Relaxed crystal structures

W2Ir3B5 (Imm2), relaxed in r2SCAN:
{"group": "Imm2", "cell": {"a": 2.881, "b": 15.695, "c": 4.703}, "sites": [["W", "4d", 0, 0.3486, 0], ["Ir", "2a", 0, 0, 0.4974], ["Ir", "4d", 0, 0.0947, -0.0002], ["B", "2b", 0, 0.5, 0.6551], ["B", "4d", 0, 0.2208, 0.8001], ["B", "4d", 0, 0.2214, 0.2003]]}

TaIrB4 (Pmma), relaxed in r2SCAN:
{"group": "Pmma", "cell": {"a": 7.681, "b": 2.921, "c": 5.131}, "sites": [["Ta", "2e", 0.25, 0, 0.3301], ["Ir", "2f", 0.25, 0.5, 0.8315], ["B", "4i", 0.5414, 0, 0.3304], ["B", "4j", 0.5398, 0.5, 0.8337]]}

WIrBeB3 (Pmc21), relaxed in r2SCAN:
{"group": "Pmc2_1", "cell": {"a": 2.905, "b": 5.214, "c": 7.644}, "sites": [["W", "2a", 0, 0.3423, 0.25], ["Ir", "2b", 0.5, 0.8242, 0.247], ["B", "2a", 0, 0.3352, 0.5408], ["B", "2a", 0, 0.3449, 0.9441], ["Be", "2b", 0.5, 0.8521, 0.5421], ["B", "2b", 0.5, 0.8102, 0.9441]]}

WIrBeB3 (Pmn21), no spin, relaxed in r2SCAN:
{"group": "Pmn2_1", "cell": {"a": 2.901, "b": 5.197, "c": 7.661}, "sites": [["W", "2a", 0, 0.0789, 0.25], ["Ir", "2a", 0, 0.4217, 0.7546], ["B", "2a", 0, 0.0816, 0.5426], ["B", "2a", 0, 0.0654, 0.9548], ["Be", "2a", 0, 0.4123, 0.0501], ["B", "2a", 0, 0.3977, 0.4382]]}

LuIrB4 (Cmmm), relaxed in r2SCAN:
{"group": "Cmmm", "cell": {"a": 7.325, "b": 9.287, "c": 3.506}, "sites": [["Lu", "4i", 0, 0.2973, 0], ["Ir", "4g", 0.194, 0, 0], ["B", "4j", 0, 0.0926, 0.5], ["B", "4h", 0.3813, 0, 0.5], ["B", "8q", 0.2206, 0.1597, 0.5]]}

LuOsB4 (Cmmm), no spin, relaxed in r2SCAN:
{"group": "Cmmm", "cell": {"a": 7.288, "b": 9.254, "c": 3.519}, "sites": [["Lu", "4i", 0, 0.3005, 0], ["Os", "4g", 0.1871, 0, 0], ["B", "4j", 0, 0.0924, 0.5], ["B", "4h", 0.3778, 0, 0.5], ["B", "8q", 0.2209, 0.1591, 0.5]]}

YbIrB4 (Cmmm), relaxed in r2SCAN:
{"group": "Cmmm", "cell": {"a": 7.352, "b": 9.365, "c": 3.494}, "sites": [["Yb", "4i", 0, 0.2987, 0], ["Ir", "4g", 0.1901, 0, 0], ["B", "4j", 0, 0.0919, 0.5], ["B", "4h", 0.3784, 0, 0.5], ["B", "8q", 0.2204, 0.1594, 0.5]]}

W2IrB6 (R-3m), relaxed in r2SCAN:
{"group": "R-3m", "cell": {"a": 2.94, "c": 34.021}, "sites": [["Ir", "3a", 0, 0, 0], ["W", "6c", 0, 0, 0.2236], ["B", "6c", 0, 0, 0.0648], ["B", "6c", 0, 0, 0.1576], ["B", "6c", 0, 0, 0.2878]]}

W2IrB6 (C2/m), no spin, relaxed in r2SCAN:
{"group": "C2/m", "cell": {"a": 14.138, "b": 2.937, "c": 4.138, "beta": 99.11}, "sites": [["Ir", "2c", 0, 0, 0.5], ["W", "4i", 0.6655, 0, 0.3276], ["B", "4i", 0.0665, 0, 0.0259], ["B", "4i", 0.601, 0, 0.8112], ["B", "4i", 0.7304, 0, 0.8754]]}

WIrB4 (Pmmn), no spin, relaxed in r2SCAN:
{"group": "Pmmn", "origin": 2, "cell": {"a": 2.965, "b": 7.489, "c": 5.041}, "sites": [["W", "2a", 0.25, 0.25, 0.0873], ["Ir", "2b", 0.25, 0.75, 0.4245], ["B", "4e", 0.25, 0.0458, 0.4151], ["B", "4e", 0.25, 0.5462, 0.0769]]}

WReIrB6 (Cm), relaxed in r2SCAN:
{"group": "Cm", "cell": {"a": 14.122, "b": 2.927, "c": 4.107, "beta": 99.06}, "sites": [["Ir", "2a", 0, 0, 0.5], ["W", "2a", 0.6663, 0, 0.3366], ["Re", "2a", 0.3347, 0, 0.692], ["B", "2a", 0.0676, 0, 0.0281], ["B", "2a", 0.9344, 0, 0.9735], ["B", "2a", 0.6027, 0, 0.8207], ["B", "2a", 0.3997, 0, 0.208], ["B", "2a", 0.7331, 0, 0.884], ["B", "2a", 0.2712, 0, 0.1439]]}
